Relaxed structures: P-3m1 HfSe2(0001) on Fm-3m CaF2(111)

1 cell of HfSe2(0001) on 1 of CaF2(111), with [1-210] along [10-1]; the film is strained by +2.2% and +2.2% in the plane and −1.4% along its normal. The learned potential PET-MAD placed the film on the substrate, for up to three pairs of terminations. DFT then relaxed up to 6 Å on each side of the interface, with the rest of the substrate held and the rest of the film rigid, and the same atoms of each slab alone.

The interface (6 Ca, 12 F, 4 Hf and 8 Se atoms), relaxed in r2SCAN+rVV10:
30
Lattice="3.8374 0 0 -1.9187 3.3233 0 0 0 56" pbc="T T F"
F 0.004 0.002 7.386
Ca 1.921 1.106 8.195
F 0.004 2.216 8.986
F 1.919 1.107 10.528
Ca -0.004 2.215 11.312
F 1.919 3.322 12.1
F 0 2.216 13.671
Ca 0 0 14.455
F 1.919 1.108 15.238
F 0 0 16.805
Ca 1.919 1.108 17.588
F 0 2.216 18.371
F 1.917 1.105 19.935
Ca -0.002 2.213 20.719
F 1.916 3.32 21.502
F -0.003 2.211 23.048
Ca 1.915 3.319 23.835
F 1.915 1.103 24.625
Se 3.824 0 27.211
Hf -0.013 2.215 28.73
Se 1.905 1.108 30.252
Se 3.82 0.001 33.361
Hf -0.018 2.217 34.878
Se 1.901 1.109 36.395
Se 3.82 0.001 39.463
Hf -0.018 2.217 40.98
Se 1.901 1.109 42.497
Se 1.9 3.321 45.6
Hf -0.013 2.207 47.113
Se 1.903 1.106 48.628

The strained slab of P-3m1 HfSe2(0001) alone (4 Hf and 8 Se atoms), relaxed in r2SCAN+rVV10:
12
Lattice="3.8374 0 0 -1.9187 3.3233 0 0 0 34.56" pbc="T T F"
Se 1.9 3.315 6.567
Hf -0.019 2.207 8.089
Se 1.9 1.1 9.611
Se 3.822 0 12.713
Hf -0.016 2.216 14.23
Se 1.903 1.108 15.747
Se 3.822 0 18.815
Hf -0.016 2.216 20.332
Se 1.903 1.108 21.849
Se 1.902 3.321 24.951
Hf -0.011 2.206 26.465
Se 1.905 1.105 27.98
